Relaxed point defects in CdInBr3 (Pnma)

Each is one defect in a periodic cell, named by the atoms that it adds and removes. Nearby atoms may have rearranged, and its site needn't be the most stable one. Unless it was free, the lattice is the bulk crystal's, which may come from another functional.

Cd in place of one In atom (Br36Cd13In11, charge +1), relaxed in r2SCAN+rVV10:
60
Lattice="9.4195 -4.0856 0 0 12.2568 0 0 4.0856 15.3048" pbc="T T T"
Br 6.292 1.003 0.081
Br 6.284 5.116 0.105
Br 6.289 9.209 0.108
Cd 1.566 1.023 0.881
Cd 1.607 5.107 0.865
Cd 1.572 9.211 0.884
Br 9.204 -1.001 1.643
Br 9.214 3.064 1.649
Br 9.187 7.147 1.661
In 5.208 3.05 2.63
In 5.205 7.164 2.618
In 5.2 -0.994 2.656
Br 2.769 1.013 3.287
Br 2.773 5.109 3.287
Br 2.791 9.214 3.277
Br 7.547 1.015 4.527
Br 7.43 5.065 4.49
Br 7.444 9.232 4.492
In 0.529 2.99 4.838
In 0.533 7.228 4.859
In 0.438 11.232 4.996
Br 4.552 3.046 6.049
Br 4.414 7.188 5.992
Br 4.515 11.243 6.108
Cd 6.164 5.174 6.819
Cd 6.2 9.164 6.838
Cd 6.268 1.007 6.862
Br 1.678 5.097 7.215
Br 1.488 9.204 7.528
Br 1.48 13.26 7.483
Br 7.805 7.143 7.787
Br 7.866 -0.909 8.098
Br 7.867 2.935 8.11
Cd 3.11 2.98 8.467
Cd 3.124 7.22 8.484
Cd 3.05 11.242 8.536
Br 4.826 1.035 9.339
Br 4.817 5.097 9.268
Br 4.896 9.176 9.318
Cd 0.009 5.119 9.383
In 8.827 5.209 10.394
In 8.823 9.06 10.41
Br 1.507 3.245 10.669
Br 1.556 6.967 10.7
Br 1.991 11.242 10.974
Br 6.777 3.052 12.011
Br 6.658 11.255 12.046
Br 6.607 7.129 12.108
In 4.288 9.239 12.709
In 4.387 13.307 12.728
In 4.377 5.027 12.778
Br 0.282 5.091 13.72
Br 0.278 9.206 13.691
Br 0.26 13.291 13.69
Cd 7.942 3.047 14.425
Cd 7.904 11.253 14.444
Cd 7.906 7.158 14.472
Br 3.206 7.14 15.221
Br 3.199 11.254 15.208
Br 3.201 3.07 15.266

In in place of one Br atom (Br35Cd12In13, charge +2), loosely relaxed in r2SCAN+rVV10:
60
Lattice="9.4195 -4.0856 0 0 12.2568 0 0 4.0856 15.3048" pbc="T T T"
Br 3.227 2.98 0.029
Br 6.345 1.04 0.141
Br 6.248 9.268 0.208
Br 6.27 5.018 0.254
Cd 1.446 1.029 0.525
Cd 1.622 5.09 0.874
Cd 1.614 9.199 0.862
Br 9.267 -1.097 1.633
Br 9.236 7.22 1.629
Br 9.283 3.058 1.659
In 5.328 -0.995 2.537
In 5.072 7.158 2.592
In 5.356 3.046 2.729
Br 2.769 4.99 3.307
Br 2.771 9.347 3.283
Br 7.382 5.084 4.253
Br 7.328 9.236 4.298
Br 7.586 1.02 4.418
In 2.627 0.981 4.468
In 0.069 11.154 4.865
In 0.187 3.142 5.048
In 0.745 7.187 4.963
Br 4.512 3.02 6.014
Br 4.472 7.128 5.968
Br 4.524 11.309 5.991
Cd 6.306 5.154 6.777
Cd 6.239 9.141 6.779
Cd 6.383 1.038 6.867
Br 1.54 5.053 7.427
Br 1.627 13.254 7.424
Br 1.586 9.248 7.458
Br 7.96 7.172 7.628
Br 7.92 -1.098 7.673
Br 7.924 3.133 7.695
Cd 3.111 7.149 8.446
Cd 3.176 3.077 8.54
Cd 3.193 11.205 8.554
Br 4.95 5.132 9.224
Br 4.972 9.156 9.244
Br 4.97 1.014 9.275
In 8.975 1 10.201
In 8.977 5.112 10.298
In 8.936 9.162 10.436
Br 1.896 7.116 10.821
Br 1.942 3.069 10.879
Br 2.015 11.249 10.949
Br 6.674 3.11 12.001
Br 6.77 7.166 12.066
Br 6.502 11.194 12.131
In 4.383 5.149 12.63
In 4.192 13.329 12.645
In 4.19 9.11 12.674
Br 0.086 5.063 13.509
Br 0.307 9.154 13.691
Br 0.236 13.349 13.712
Cd 7.864 3.092 14.399
Cd 7.969 7.148 14.466
Cd 7.731 11.203 14.501
Br 3.206 11.237 15.182
Br 3.202 3.154 15.286

In in place of one Br atom (Br35Cd12In13, charge +4), loosely relaxed in r2SCAN+rVV10:
60
Lattice="9.4195 -4.0856 0 0 12.2568 0 0 4.0856 15.3048" pbc="T T T"
Br 6.234 5.023 0.243
Cd 1.397 0.956 0.311
Br 6.273 9.283 0.267
Br 6.497 1.038 0.431
Cd 1.52 5.238 0.888
Cd 1.522 9.139 0.867
Br 9.316 7.223 1.513
Br 0.072 2.948 1.573
Br 9.191 3.098 1.715
In 5.104 7.143 2.625
In 5.421 -1.133 2.826
In 5.436 3.097 2.979
Br 2.851 4.935 3.16
Br 2.808 9.413 3.163
Br 7.398 5.111 4.255
Br 7.417 9.224 4.296
In 2.632 0.987 4.389
Br 7.613 0.983 4.402
In 0.789 7.196 5.049
In 0.138 11.144 4.957
In 0.289 3.135 5.131
Br 4.508 3.004 6.011
Br 4.485 7.154 5.964
Br 4.551 11.29 5.992
Cd 6.284 5.153 6.785
Cd 6.289 9.133 6.763
Cd 6.379 1.035 6.86
Br 1.579 5.07 7.448
Br 1.67 13.254 7.432
Br 1.607 9.201 7.514
Br 7.962 3.122 7.58
Br 7.981 7.153 7.635
Br 7.951 -1.084 7.689
Cd 3.219 7.126 8.481
Cd 3.216 11.228 8.509
Cd 3.185 3.058 8.57
Br 4.98 5.081 9.209
Br 5.007 9.191 9.237
Br 4.994 1.02 9.296
In 9.074 1.079 10.067
In 9.106 4.983 10.148
In 8.823 9.255 10.369
Br 1.843 11.242 10.825
Br 1.832 3.05 10.872
Br 2.034 7.098 10.871
Br 6.565 11.197 12.045
Br 6.149 3.323 12.324
Br 6.283 6.945 12.321
In 3.954 9.336 12.432
In 3.882 13.14 12.444
Br 9.378 0.996 13.364
In 4.866 5.152 13.658
Br 0.18 9.196 13.711
Br 0.244 13.372 13.675
Cd 7.934 2.987 14.479
Cd 8.004 7.304 14.478
Cd 7.604 11.215 14.467
Br 3.222 6.914 14.697
Br 3.31 3.28 14.898
Br 3.149 11.257 15.174

In in place of one Br atom (Br35Cd12In13, charge -2), relaxed in r2SCAN+rVV10:
60
Lattice="9.4195 -4.0856 0 0 12.2568 0 0 4.0856 15.3048" pbc="T T T"
Br 6.274 1.014 0.083
Br 6.267 9.231 0.122
Br 6.267 5.074 0.184
Cd 1.598 9.199 0.802
Cd 1.548 1.021 0.866
Cd 1.621 5.111 0.866
Br 9.2 -1 1.643
Br 9.231 3.053 1.628
Br 9.178 7.135 1.625
In 5.245 7.2 2.66
In 5.223 -0.998 2.787
In 5.232 2.951 2.79
Br 2.853 5.144 3.225
Br 2.774 9.208 3.195
Br 2.639 0.955 3.285
Br 7.089 5.066 4.237
Br 7.338 1.039 4.399
Br 7.488 9.149 4.377
In 0.585 3.176 5.047
In 0.414 10.96 5.034
In 0.44 7.256 5.157
Br 4.402 3.019 5.92
Br 4.488 11.225 5.9
Br 4.377 7.19 5.978
Cd 6.064 5.093 6.749
Cd 6.179 1.008 6.847
Cd 6.196 9.2 6.753
In 1.479 13.119 6.908
Br 1.393 5.293 7.509
Br 1.438 9.025 7.556
Br 7.873 -1.073 7.687
Br 7.757 3.147 7.705
Br 7.751 7.101 7.678
Cd 2.671 2.875 8.484
Cd 3.125 7.155 8.586
Cd 2.859 11.38 8.64
Br 4.752 5.034 9.232
Br 4.834 9.247 9.22
Br 5.08 1.02 9.332
In 0.458 13.189 9.914
In 8.894 0.909 10.287
In 9.017 5.274 10.315
Br 1.835 7.141 10.962
Br 2.094 3.169 11.248
Br 2.291 11.133 11.402
Br 6.845 3.148 11.965
Br 6.831 7.167 11.979
Br 6.635 11.177 12.085
In 4.338 5.151 12.595
In 4.322 13.347 12.579
In 4.324 9.1 12.698
Br 0.18 5.107 13.699
Br 0.241 9.177 13.717
Br 0.208 13.289 13.691
Cd 7.864 3.072 14.457
Cd 7.873 7.147 14.454
Cd 7.821 11.227 14.476
Br 3.167 3.11 15.174
Br 3.144 7.114 15.183
Br 3.215 11.234 15.15

In in place of one Br atom (Br35Cd12In13, charge -4), relaxed in r2SCAN+rVV10:
60
Lattice="9.4195 -4.0856 0 0 12.2568 0 0 4.0856 15.3048" pbc="T T T"
Br 6.346 9.249 0
Br 3.298 2.943 0.055
Br 3.328 -0.846 0.191
Br 6.331 4.992 0.604
Cd 1.02 9.141 0.839
Cd 1.729 5.102 0.9
Cd 1.488 0.978 0.977
Br 9.248 -0.994 1.678
Br 9.226 2.654 1.937
Br 9.033 7.425 1.922
In 5.338 7.2 2.355
In 5.197 -1.066 2.483
In 5.408 2.862 2.468
Br 2.622 9.225 3.181
Br 3.045 5.034 3.268
Br 2.684 1.008 3.448
Br 7.461 5.039 4.382
Br 7.542 9.29 4.52
Br 7.563 0.984 4.57
In 0.653 7.175 4.804
In 0.624 11.206 4.792
In 0.541 3.06 4.937
Br 4.615 3.056 5.977
Br 4.561 7.166 5.979
Br 4.555 11.24 6.016
Cd 6.378 5.126 6.814
Cd 6.381 1.031 6.926
Cd 6.347 9.196 6.883
Br 1.543 5.112 7.332
Br 1.544 9.213 7.446
Br 1.564 13.257 7.377
Br 7.898 7.149 7.844
Br 7.936 -1.027 7.866
Br 7.927 3.109 7.95
Cd 3.134 3.059 8.294
Cd 3.097 7.14 8.377
Cd 3.146 11.244 8.404
Br 4.926 1.058 9.241
Br 4.888 5.099 9.182
Br 4.882 9.149 9.232
In 8.801 0.839 10.496
In 8.783 5.327 10.526
Br 1.898 3.153 10.617
Br 1.735 7.063 10.686
Br 2.086 11.26 10.829
In 8.272 9.382 11.089
Br 6.933 3.109 11.863
Br 6.218 7.015 11.92
Br 5.856 11.259 12.14
In 3.762 9.114 12.638
In 3.549 13.591 12.699
In 4.267 4.845 12.832
In 0.665 13.41 13.452
Br 0.478 5.246 13.67
Br 0.512 8.986 13.664
Cd 8.177 7.406 14.044
Cd 7.914 10.951 14.103
Cd 7.999 3.01 14.37
Br 6.487 5.136 15.176
Br 3.363 11.093 15.175

In in place of one Br atom (Br35Cd12In13, charge +1, atomic moments summing to 0.5 μB), relaxed in r2SCAN+rVV10:
60
Lattice="9.4195 -4.0856 0 0 12.2568 0 0 4.0856 15.3048" pbc="T T T"
Br 6.257 9.211 0.116
Br 6.333 1.04 0.154
Br 6.277 5.07 0.155
Cd 1.462 1.012 0.55
Cd 1.607 5.086 0.888
Cd 1.603 9.219 0.874
Br 9.258 -1.111 1.636
Br 9.237 7.231 1.637
Br 9.25 3.064 1.651
In 5.113 7.195 2.62
In 5.295 -0.882 2.666
In 5.433 2.964 2.694
Br 2.749 5.009 3.304
Br 2.727 9.285 3.296
In 2.878 1.073 3.951
Br 7.422 1.017 4.346
Br 7.389 5.092 4.296
Br 7.429 9.224 4.392
In 0.583 7.138 4.959
In 0.297 11.267 5.013
In 0.417 3.07 5.066
Br 4.418 2.987 5.989
Br 4.46 7.144 5.972
Br 4.417 11.302 5.998
Cd 6.302 1.015 6.813
Cd 6.28 5.147 6.75
Cd 6.244 9.158 6.79
Br 1.544 5.081 7.505
Br 1.544 9.207 7.508
Br 1.49 13.26 7.609
Br 7.839 -1.053 7.747
Br 7.866 3.089 7.668
Br 7.896 7.149 7.734
Cd 3.139 3.049 8.542
Cd 3.135 7.145 8.474
Cd 3.137 11.221 8.551
Br 4.949 5.093 9.212
Br 4.936 9.172 9.242
Br 4.932 1.018 9.274
In 8.987 1.012 10.199
In 8.993 5.094 10.29
In 9.021 9.177 10.337
Br 1.972 3.089 10.934
Br 1.946 7.12 10.87
Br 2.013 11.215 10.983
Br 6.67 3.108 12.014
Br 6.772 7.148 12.04
Br 6.56 11.199 12.04
In 4.351 5.15 12.623
In 4.268 9.131 12.696
In 4.251 13.307 12.665
Br 0.124 5.088 13.505
Br 0.284 9.152 13.708
Br 0.26 13.34 13.71
Cd 7.848 3.076 14.429
Cd 7.951 7.16 14.449
Cd 7.775 11.219 14.434
Br 3.186 11.233 15.203
Br 3.217 3.141 15.266
Br 3.211 7.073 15.302

In in place of one Br atom (Br35Cd12In13, charge +3, atomic moments summing to 0.7 μB), relaxed in r2SCAN+rVV10:
60
Lattice="9.4195 -4.0856 0 0 12.2568 0 0 4.0856 15.3048" pbc="T T T"
Br 6.345 1.045 0.205
Br 6.244 9.263 0.238
Br 6.253 5.029 0.257
Cd 1.436 1.014 0.422
Cd 1.606 5.126 0.824
Cd 1.594 9.197 0.839
Br 9.345 -1.103 1.597
Br 9.291 7.226 1.564
Br 9.264 3.059 1.654
In 5.071 7.139 2.6
In 5.392 -1.088 2.687
In 5.422 3.079 2.851
Br 2.801 4.958 3.212
Br 2.791 9.38 3.222
Br 7.404 5.095 4.258
Br 7.39 9.227 4.306
In 2.653 0.988 4.416
Br 7.602 1.003 4.407
In 0.122 11.138 4.899
In 0.796 7.185 4.969
In 0.253 3.152 5.085
Br 4.517 3.013 6.012
Br 4.491 7.141 5.979
Br 4.552 11.296 5.99
Cd 6.299 5.152 6.791
Cd 6.285 9.137 6.781
Cd 6.386 1.036 6.867
Br 1.666 13.252 7.413
Br 1.571 5.072 7.456
Br 1.614 9.206 7.509
Br 7.953 3.126 7.627
Br 7.976 7.152 7.647
Br 7.944 -1.081 7.699
Cd 3.196 7.128 8.483
Cd 3.205 11.222 8.52
Cd 3.175 3.066 8.561
Br 4.966 5.09 9.226
Br 4.993 9.185 9.241
Br 4.972 1.021 9.282
In 9.057 1.056 10.13
In 9.105 5.028 10.201
In 8.799 9.222 10.465
Br 1.836 3.055 10.865
Br 2.021 7.075 10.884
Br 1.908 11.251 10.87
Br 6.532 11.206 12.088
Br 6.385 3.201 12.173
Br 6.479 7.077 12.182
In 3.994 9.243 12.547
In 4.002 13.232 12.539
In 4.712 5.164 13.178
Br 0.006 5.079 13.455
Br 0.212 9.177 13.684
Br 0.202 13.349 13.683
Cd 7.877 3.034 14.455
Cd 7.962 7.22 14.485
Cd 7.663 11.212 14.492
Br 3.222 3.184 15.111
Br 3.212 7.046 15.088
Br 3.181 11.255 15.167

In in place of one Br atom (Br35Cd12In13, charge -1, atomic moments summing to 0.6 μB), relaxed in r2SCAN+rVV10:
60
Lattice="9.4195 -4.0856 0 0 12.2568 0 0 4.0856 15.3048" pbc="T T T"
Br 6.28 1.015 0.056
Br 6.252 9.24 0.117
Br 6.249 5.062 0.164
Cd 1.584 9.196 0.807
Cd 1.522 1.025 0.868
Cd 1.62 5.104 0.872
Br 9.237 3.059 1.626
Br 9.166 7.113 1.614
Br 9.2 -0.992 1.654
In 5.233 7.16 2.64
In 5.149 -0.962 2.678
In 5.189 2.919 2.822
Br 2.841 9.235 3.175
Br 2.59 0.911 3.306
Br 2.826 5.092 3.255
Br 7.061 5.045 4.243
Br 7.537 9.138 4.369
Br 7.59 1.035 4.502
In 0.444 11.003 5.044
In 0.484 3.036 5.067
In 0.396 7.464 5.101
Br 4.435 2.934 5.922
Br 4.571 11.211 5.924
Br 4.389 7.206 5.978
Cd 6.042 5.08 6.754
Cd 6.26 9.153 6.752
Cd 6.276 1.008 6.854
In 1.516 13.129 7.027
Br 1.37 5.342 7.351
Br 7.924 -1.126 7.746
Br 7.785 7.067 7.696
Br 1.483 9.146 7.652
Br 7.753 3.175 7.784
Cd 2.613 3.014 8.477
Cd 3.092 7.134 8.543
Cd 3.127 11.253 8.556
Br 4.696 4.995 9.216
Br 4.902 9.164 9.24
Br 5.028 0.946 9.286
In 0.3 13.33 10.095
In 8.887 1.01 10.312
In 8.918 5.207 10.352
Br 1.85 7.136 10.94
Br 2.199 11.188 11.149
Br 2.028 3.187 11.247
Br 6.805 3.104 11.961
Br 6.765 7.184 11.99
Br 6.654 11.196 12.066
In 4.33 5.152 12.63
In 4.322 13.33 12.618
In 4.304 9.135 12.71
Br 0.181 5.114 13.698
Br 0.26 9.193 13.692
Br 0.213 13.28 13.661
Cd 7.883 7.15 14.44
Cd 7.88 3.078 14.451
Cd 7.815 11.223 14.472
Br 3.192 11.237 15.121
Br 3.165 3.112 15.186
Br 3.154 7.109 15.193

In in place of one Br atom (Br35Cd12In13, charge -3, atomic moments summing to 0.5 μB), relaxed in r2SCAN+rVV10:
60
Lattice="9.4195 -4.0856 0 0 12.2568 0 0 4.0856 15.3048" pbc="T T T"
Br 3.332 2.958 0.027
Br 6.394 9.243 0.008
Br 3.431 -0.829 0.209
Br 6.382 4.99 0.505
Cd 1.45 9.176 0.832
Cd 1.747 5.099 0.908
Cd 1.546 0.999 0.971
Br 9.281 -0.985 1.672
Br 9.317 2.8 1.838
Br 9.16 7.332 1.855
In 5.438 2.926 2.444
In 5.499 7.138 2.423
In 5.219 -0.944 2.67
Br 2.802 9.222 3.195
Br 3.062 5.043 3.264
Br 2.718 1.014 3.446
Br 7.453 5.044 4.375
Br 7.571 9.269 4.489
Br 7.608 1.018 4.569
In 0.629 7.175 4.781
In 0.618 11.203 4.786
In 0.582 3.063 4.941
Br 4.603 3.051 5.982
Br 4.553 7.167 5.971
Br 4.562 11.249 6.01
Cd 6.345 5.12 6.811
Cd 6.367 1.035 6.919
Cd 6.337 9.197 6.852
Br 1.515 5.108 7.36
Br 1.545 13.253 7.374
Br 1.526 9.232 7.464
Br 7.868 7.149 7.838
Br 7.907 -1.037 7.872
Br 7.918 3.112 7.935
Cd 3.107 3.049 8.324
Cd 3.09 7.145 8.356
Cd 3.118 11.264 8.439
Br 4.888 1.057 9.246
Br 4.853 5.085 9.19
Br 4.853 9.176 9.225
In 8.834 0.886 10.433
In 8.795 5.243 10.429
Br 1.83 3.092 10.66
Br 1.748 7.076 10.687
Br 1.97 11.289 10.863
In 8.115 9.346 11.095
Br 6.882 3.069 11.909
Br 6.124 7.019 11.898
Br 5.854 11.29 12.071
In 3.733 9.093 12.626
In 4.264 4.731 12.772
In 3.26 13.458 12.823
Br 0.535 5.245 13.666
Br 0.539 8.991 13.652
In 0.311 13.408 13.674
Cd 8.038 7.191 13.991
Cd 7.786 11.214 14.09
Cd 8.053 3.009 14.362
Br 6.517 5.126 15.185
Br 3.419 11.096 15.182

In in place of one Br atom (Br35Cd12In13, charge -5, atomic moments summing to 0.4 μB), relaxed in r2SCAN+rVV10:
60
Lattice="9.4195 -4.0856 0 0 12.2568 0 0 4.0856 15.3048" pbc="T T T"
Br 6.322 9.236 0
Br 6.367 0.926 0.095
Br 3.327 3.037 0.137
Br 3.234 -0.983 0.276
Br 6.261 5.101 0.571
Cd 0.836 9.127 0.578
Cd 1.671 5.118 0.942
Cd 1.547 1.03 0.991
Br 9.247 -0.971 1.724
Br 9.159 2.738 1.892
Br 9.078 7.453 1.9
In 5.189 7.267 2.385
In 5.178 -1.123 2.509
In 5.563 2.923 2.498
Br 2.453 9.189 3.146
Br 2.989 5.114 3.316
Br 2.802 1.054 3.427
Br 7.516 5.096 4.285
Br 7.558 9.303 4.448
Br 7.55 0.941 4.488
In 0.724 7.188 4.777
In 0.668 11.256 4.762
In 0.525 3.063 4.985
Br 4.718 3.058 5.949
Br 4.64 7.188 5.959
Br 4.639 11.282 6.014
Cd 6.492 5.112 6.742
Cd 6.413 9.215 6.84
Cd 6.532 1.054 6.935
Br 1.699 5.123 7.249
Br 1.674 9.243 7.338
Br 1.681 13.298 7.374
Br 8.058 7.153 7.615
Br 8.065 -1.04 7.774
Br 8.034 3.122 7.854
Cd 3.291 3.096 8.265
Cd 3.167 7.155 8.389
Cd 3.236 11.251 8.396
Br 5.094 5.191 9.142
Br 5.056 1.043 9.239
Br 4.999 9.163 9.207
Br 2.146 3.299 10.585
In 8.489 5.53 10.585
Br 1.791 7.165 10.633
Br 2.052 11.352 10.763
In 8.371 8.703 10.865
In 8.393 -0.425 11.121
Br 6.811 3.106 11.946
Br 5.811 7.022 12.257
Br 5.636 11.061 12.255
In 3.451 8.983 12.62
In 3.649 13.456 12.725
In 4.209 4.647 12.916
In 0.6 13.82 13.187
Br 0.6 5.445 13.736
Br 0.324 9.175 13.736
Cd 8.2 7.684 13.866
Cd 7.833 11.079 14.277
Cd 7.966 3.043 14.382
Br 3.222 11.214 15.265

In in place of one Cd atom (Br36Cd11In13, charge +1), loosely relaxed in r2SCAN+rVV10:
60
Lattice="9.4195 -4.0856 0 0 12.2568 0 0 4.0856 15.3048" pbc="T T T"
Br 6.239 9.219 0.11
Br 6.26 1.016 0.153
Br 6.232 5.088 0.161
In 1.547 1.026 0.828
Cd 1.582 5.152 0.849
Cd 1.561 9.165 0.851
Br 9.236 -1.102 1.625
Br 9.185 3.063 1.648
Br 9.215 7.246 1.628
In 5.272 -1.075 2.712
In 5.308 3.094 2.721
In 5.105 7.159 2.661
Br 2.664 1.016 3.167
Br 2.743 5.084 3.241
Br 2.707 9.218 3.253
Br 7.435 1.013 4.37
Br 7.427 5.118 4.355
Br 7.426 9.199 4.383
In 0.461 7.159 5.021
In 0.414 3.086 5.097
In 0.416 11.232 5.094
Br 4.456 3.06 6.004
Br 4.453 7.153 6.01
Br 4.455 11.253 6.007
Cd 6.251 1.03 6.792
Cd 6.248 5.112 6.777
Cd 6.236 9.195 6.789
Br 1.542 5.103 7.549
Br 1.542 9.193 7.549
Br 1.539 13.273 7.554
Br 7.867 -1.02 7.747
Br 7.874 3.07 7.735
Br 7.867 7.153 7.742
Cd 3.163 3.057 8.514
Cd 3.162 7.15 8.513
Cd 3.162 11.227 8.517
Br 4.947 1.016 9.285
Br 4.952 5.102 9.277
Br 4.951 9.187 9.288
In 9.006 1.009 10.213
In 8.993 5.102 10.28
In 9.008 9.174 10.281
Br 1.985 3.069 10.924
Br 1.983 7.137 10.923
Br 2.017 11.236 10.95
Br 6.736 3.057 11.995
Br 6.722 7.158 12.04
Br 6.652 11.246 12.042
In 4.329 5.113 12.55
In 4.273 9.186 12.603
In 4.259 13.302 12.591
Br 0.251 5.1 13.735
Br 0.24 9.176 13.707
Br 0.213 13.309 13.713
Cd 7.816 3.093 14.431
Cd 7.855 7.142 14.464
Cd 7.784 11.214 14.458
Br 3.116 3.154 15.206
Br 3.12 7.064 15.2
Br 3.181 11.25 15.153

In in place of one Cd atom (Br36Cd11In13, charge -1), relaxed in r2SCAN+rVV10:
60
Lattice="9.4195 -4.0856 0 0 12.2568 0 0 4.0856 15.3048" pbc="T T T"
Br 6.148 1.075 0.063
Br 6.343 9.106 0.105
Cd 1.487 5.105 0.867
Cd 1.565 9.183 0.854
In 1.6 1.009 1.038
Br 9.144 3.072 1.604
Br 8.972 -0.767 1.661
Br 9.042 6.857 1.657
In 5.176 -0.995 2.641
In 5.116 3.123 2.611
In 5.201 7.103 2.588
Br 2.68 5.111 3.296
Br 2.786 9.188 3.262
Br 3.064 1.071 3.629
Br 7.402 1.056 4.433
Br 7.458 9.171 4.363
Br 7.476 5.103 4.473
In 0.476 11.256 4.931
In 0.486 3.068 4.961
In 0.419 7.146 5.008
Br 4.514 7.153 6.02
Br 4.538 3.127 6.094
Br 4.541 11.186 6.057
Cd 6.313 9.184 6.804
Cd 6.276 1.025 6.853
Cd 6.294 5.117 6.878
Br 1.555 5.101 7.483
Br 1.541 9.187 7.479
Br 1.571 13.275 7.485
Br 7.908 -1.026 7.781
Br 7.903 3.063 7.802
Br 7.915 7.156 7.781
Cd 3.135 3.069 8.516
Cd 3.147 7.142 8.47
Cd 3.145 11.22 8.481
Br 4.928 1.005 9.295
Br 4.92 5.114 9.323
Br 4.935 9.185 9.271
In 8.977 5.08 10.301
In 8.92 9.181 10.3
In 8.884 1.035 10.432
Br 1.91 11.206 10.847
Br 1.955 3.042 10.91
Br 1.989 7.205 10.878
Br 6.849 11.207 11.929
Br 6.62 7.158 12.012
Br 6.537 3.073 12.097
In 4.251 9.257 12.666
In 4.271 13.176 12.729
In 4.117 5.138 12.756
Br 0.185 5.185 13.496
Br 0.176 9.217 13.622
Br 0.275 13.218 13.607
Cd 7.839 3.078 14.45
Cd 7.828 7.16 14.41
Cd 8.008 11.239 14.374
Br 3.289 2.831 15.027
Br 3.229 7.395 15.077
Br 3.159 11.212 15.25
Br 6.252 9.249 15.259
